Relaxed structures from a DFT study of the gas-phase oxidative addition Pt(CH2CHCH2)2 + H2 → PtH2(CH2CHCH2)2

They can include metastable forms and fragments. Learned potentials proposed many of the starting structures.

A free molecule (6 C, 12 H and 1 Pt atoms, singlet), relaxed in ωB97X-D3(BJ):
19
pbc="F F F"
Pt 0.314 0.302 -0.503
C 1.95 0.592 0.883
H 2.888 0.417 0.35
H 1.945 1.482 1.518
C 1.175 -0.534 1.32
H 0.503 -0.401 2.176
C 0.996 -1.659 0.498
H 1.794 -1.992 -0.17
H 0.272 -2.423 0.796
C -1.458 -0.125 -1.668
H -1.528 -1.089 -2.179
H -1.675 0.742 -2.298
C -1.821 -0.087 -0.279
H -2.002 -1.038 0.235
C -1.618 1.066 0.496
H -1.728 2.059 0.055
H -1.758 1.006 1.579
H 0.344 1.702 -1.219
H 1.406 -0.02 -1.589
